Relaxed structures from a DFT study of the reaction Si4H10(g) → Si2H5* + Si2H5* (dissociative adsorption) at two bonded surface atoms (bare Ge and bare Ge) on otherwise H-covered Ge(110)

They can include metastable forms and reference structures, such as a clean host or a free molecule. Learned potentials proposed many of the starting structures, and made any amorphous part.

A slab (Ge60H32Si4), relaxed in r2SCAN+rVV10 with the first 24 atoms held:
96
Lattice="12.0007 0 0 0 11.3144 0 0 0 27.5" pbc="T T F"
H 0 0.889 6
H 4 0.889 6
H 8.001 0.889 6
H 2 3.354 6
H 6 3.354 6
H 10.001 3.354 6
H 0 6.546 6
H 4 6.546 6
H 8.001 6.546 6
H 2 9.011 6
H 6 9.011 6
H 10.001 9.011 6
Ge 0 0 7.257
Ge 4 0 7.257
Ge 8.001 0 7.257
Ge 2 4.243 7.257
Ge 6 4.243 7.257
Ge 10.001 4.243 7.257
Ge 0 5.657 7.257
Ge 4 5.657 7.257
Ge 8.001 5.657 7.257
Ge 2 9.9 7.257
Ge 6 9.9 7.257
Ge 10.001 9.9 7.257
Ge 4.005 1.414 9.235
Ge 7.995 1.412 9.24
Ge 11.997 1.415 9.236
Ge 1.999 2.82 9.23
Ge 6 2.832 9.236
Ge 9.997 2.826 9.236
Ge 0 7.076 9.233
Ge 4.001 7.071 9.244
Ge 8.001 7.073 9.237
Ge 2.003 8.484 9.235
Ge 6 8.483 9.236
Ge 10 8.487 9.238
Ge 0.007 -0.001 11.227
Ge 5.997 4.245 11.227
Ge 9.995 4.247 11.223
Ge 2.007 4.257 11.21
Ge 7.995 5.663 11.231
Ge 11.998 5.661 11.224
Ge 2.005 9.895 11.227
Ge 5.996 9.879 11.24
Ge 9.999 9.905 11.23
Ge 4.006 11.307 11.221
Ge 7.99 11.312 11.237
Ge 4.004 5.672 11.254
Ge 4.031 1.415 13.204
Ge 7.985 1.422 13.225
Ge 11.993 1.422 13.218
Ge 2.019 2.807 13.203
Ge 9.994 2.826 13.209
Ge 6.002 2.865 13.237
Ge 0 7.095 13.203
Ge 7.993 7.061 13.237
Ge 2.017 8.483 13.222
Ge 5.973 8.453 13.236
Ge 9.983 8.488 13.221
Ge 3.972 7.003 13.318
Ge 2.191 4.544 14.919
Ge 10.006 4.245 15.182
Ge 5.916 4.317 15.196
Ge 0.012 5.627 15.167
Ge 7.988 5.613 15.2
Ge 1.996 9.928 15.188
Ge 5.997 9.903 15.196
Ge 9.993 9.92 15.191
Ge 4.005 11.301 15.175
Ge 7.99 11.3 15.194
Ge 11.992 11.307 15.185
Ge 4.075 5.951 15.613
H 4.017 0.909 16.415
H 11.974 0.908 16.429
H 2.202 3.142 16.427
H 10.041 3.35 16.436
H 6.021 3.355 16.405
H 0.043 6.531 16.413
H 8.03 6.528 16.442
H 1.999 9.038 16.443
H 10.008 9.028 16.448
H 7.988 0.873 16.454
H 5.986 9.03 16.465
Si 1.948 3.176 17.938
H 1.702 7.193 17.935
H 0.515 3.555 18.066
H 1.844 11.243 18.075
H 4.758 4.454 18.465
H 3.933 7.828 18.652
Si 2.363 1.065 18.874
Si 2.766 6.957 18.938
Si 3.389 4.698 18.991
H 3.824 0.91 19.078
H 1.693 1.076 20.202
H 2.222 7.313 20.279
H 3.38 4.225 20.408

A slab (Ge60H32Si4), relaxed in r2SCAN+rVV10 with the first 24 atoms held:
96
Lattice="12.0007 0 0 0 11.3144 0 0 0 27.5" pbc="T T F"
H 0 0.889 6
H 4 0.889 6
H 8.001 0.889 6
H 2 3.354 6
H 6 3.354 6
H 10.001 3.354 6
H 0 6.546 6
H 4 6.546 6
H 8.001 6.546 6
H 2 9.011 6
H 6 9.011 6
H 10.001 9.011 6
Ge 0 0 7.257
Ge 4 0 7.257
Ge 8.001 0 7.257
Ge 2 4.243 7.257
Ge 6 4.243 7.257
Ge 10.001 4.243 7.257
Ge 0 5.657 7.257
Ge 4 5.657 7.257
Ge 8.001 5.657 7.257
Ge 2 9.9 7.257
Ge 6 9.9 7.257
Ge 10.001 9.9 7.257
Ge 4.005 1.414 9.237
Ge 7.994 1.413 9.238
Ge 11.999 1.415 9.235
Ge 2.001 2.82 9.232
Ge 5.999 2.832 9.237
Ge 9.997 2.825 9.235
Ge 0.002 7.077 9.229
Ge 4.001 7.069 9.246
Ge 8 7.072 9.237
Ge 2.004 8.485 9.237
Ge 5.999 8.483 9.236
Ge 9.999 8.487 9.237
Ge 0.008 0 11.225
Ge 7.989 0.002 11.235
Ge 5.995 4.241 11.23
Ge 9.995 4.243 11.223
Ge 2.008 4.253 11.216
Ge 7.996 5.659 11.229
Ge 11.998 5.656 11.214
Ge 2.008 9.897 11.231
Ge 5.995 9.882 11.238
Ge 9.997 9.911 11.224
Ge 4.006 11.313 11.228
Ge 4.005 5.67 11.257
Ge 4.031 1.411 13.224
Ge 7.985 1.422 13.227
Ge 11.992 1.416 13.22
Ge 2.015 2.802 13.213
Ge 9.995 2.825 13.214
Ge 6.002 2.864 13.246
Ge 7.998 7.065 13.227
Ge 11.995 7.104 13.176
Ge 2.02 8.476 13.219
Ge 5.976 8.451 13.227
Ge 9.982 8.496 13.211
Ge 3.98 7.002 13.319
Ge 2.163 4.552 14.921
Ge 11.994 5.659 15.141
Ge 5.924 4.326 15.2
Ge 10.005 4.257 15.179
Ge 7.99 5.628 15.194
Ge 1.994 9.904 15.194
Ge 6.003 9.89 15.192
Ge 9.993 9.917 15.19
Ge 4.004 11.275 15.187
Ge 7.99 11.296 15.193
Ge 11.998 11.295 15.184
Ge 4.068 5.945 15.609
H 4.008 0.855 16.443
H 11.988 0.898 16.426
H 6.065 3.373 16.411
H 10.058 3.375 16.443
H 8.036 6.545 16.435
H 0.017 6.581 16.374
H 10.005 9.019 16.442
H 7.988 0.867 16.454
H 1.852 3.343 16.468
H 1.989 9.015 16.454
H 6.005 9.008 16.455
H 3.956 2.951 17.532
Si 2.55 3.308 17.843
H 1.506 6.287 18.117
H 1.764 0.255 18.417
H 5.606 5.583 18.499
H 4.556 7.772 18.628
Si 2.432 5.414 18.881
Si 1.477 1.583 19.014
H 0.015 1.832 19.026
Si 4.549 6.388 19.162
H 1.812 5.167 20.216
H 1.984 1.611 20.411
H 4.856 6.439 20.618

A slab (Ge60H32Si4), relaxed in r2SCAN+rVV10 with the first 24 atoms held:
96
Lattice="12.0007 0 0 0 11.3144 0 0 0 27.5" pbc="T T F"
H 0 0.889 6
H 4 0.889 6
H 8.001 0.889 6
H 2 3.354 6
H 6 3.354 6
H 10.001 3.354 6
H 0 6.546 6
H 4 6.546 6
H 8.001 6.546 6
H 2 9.011 6
H 6 9.011 6
H 10.001 9.011 6
Ge 0 0 7.257
Ge 4 0 7.257
Ge 8.001 0 7.257
Ge 2 4.243 7.257
Ge 6 4.243 7.257
Ge 10.001 4.243 7.257
Ge 0 5.657 7.257
Ge 4 5.657 7.257
Ge 8.001 5.657 7.257
Ge 2 9.9 7.257
Ge 6 9.9 7.257
Ge 10.001 9.9 7.257
Ge 4.005 1.415 9.234
Ge 7.995 1.412 9.241
Ge 11.996 1.416 9.233
Ge 1.999 2.82 9.231
Ge 6 2.833 9.237
Ge 9.996 2.828 9.238
Ge 0 7.078 9.232
Ge 4.002 7.073 9.241
Ge 8.001 7.074 9.238
Ge 2.003 8.485 9.235
Ge 6.002 8.484 9.237
Ge 9.999 8.489 9.239
Ge 0.007 0.002 11.223
Ge 7.991 0.002 11.241
Ge 5.996 4.249 11.225
Ge 2.008 4.262 11.207
Ge 9.995 4.252 11.225
Ge 7.995 5.667 11.234
Ge 11.998 5.666 11.224
Ge 2.006 9.9 11.226
Ge 5.996 9.878 11.244
Ge 9.998 9.907 11.232
Ge 4.007 11.308 11.219
Ge 4.005 5.677 11.25
Ge 4.032 1.416 13.202
Ge 7.988 1.433 13.226
Ge 11.998 1.43 13.209
Ge 2.025 2.814 13.202
Ge 9.999 2.836 13.215
Ge 6 2.87 13.235
Ge 7.991 7.063 13.245
Ge 11.998 7.103 13.203
Ge 2.016 8.489 13.22
Ge 5.971 8.456 13.245
Ge 9.979 8.493 13.225
Ge 3.965 7.002 13.316
Ge 2.207 4.56 14.903
Ge 7.991 -0.001 15.194
Ge 5.906 4.328 15.19
Ge 10.018 4.256 15.189
Ge 0.029 5.637 15.169
Ge 7.99 5.612 15.207
Ge 1.998 9.929 15.19
Ge 5.997 9.915 15.203
Ge 9.992 9.93 15.192
Ge 4.002 11.309 15.178
Ge 11.996 11.309 15.169
Ge 4.074 5.974 15.634
H 4.002 0.922 16.412
H 11.979 0.927 16.4
H 2.224 3.028 16.438
H 6.004 3.352 16.391
H 10.058 3.359 16.444
H 0.08 6.537 16.419
H 8.026 6.529 16.448
H 1.993 9.041 16.448
H 7.993 0.888 16.453
H 5.993 9.047 16.475
H 10.01 9.044 16.453
Si 2.107 3.15 17.953
H 1.946 11.279 18.141
H 1.106 4.227 18.179
H 4.814 4.86 18.393
H 6.856 2.091 18.537
H 4.958 0.609 18.717
Si 1.387 1.117 18.887
H 11.91 1.017 18.955
Si 4.13 3.691 19.004
Si 5.575 1.852 19.247
H 1.93 1.088 20.274
H 3.671 4.094 20.365
H 5.856 1.65 20.691
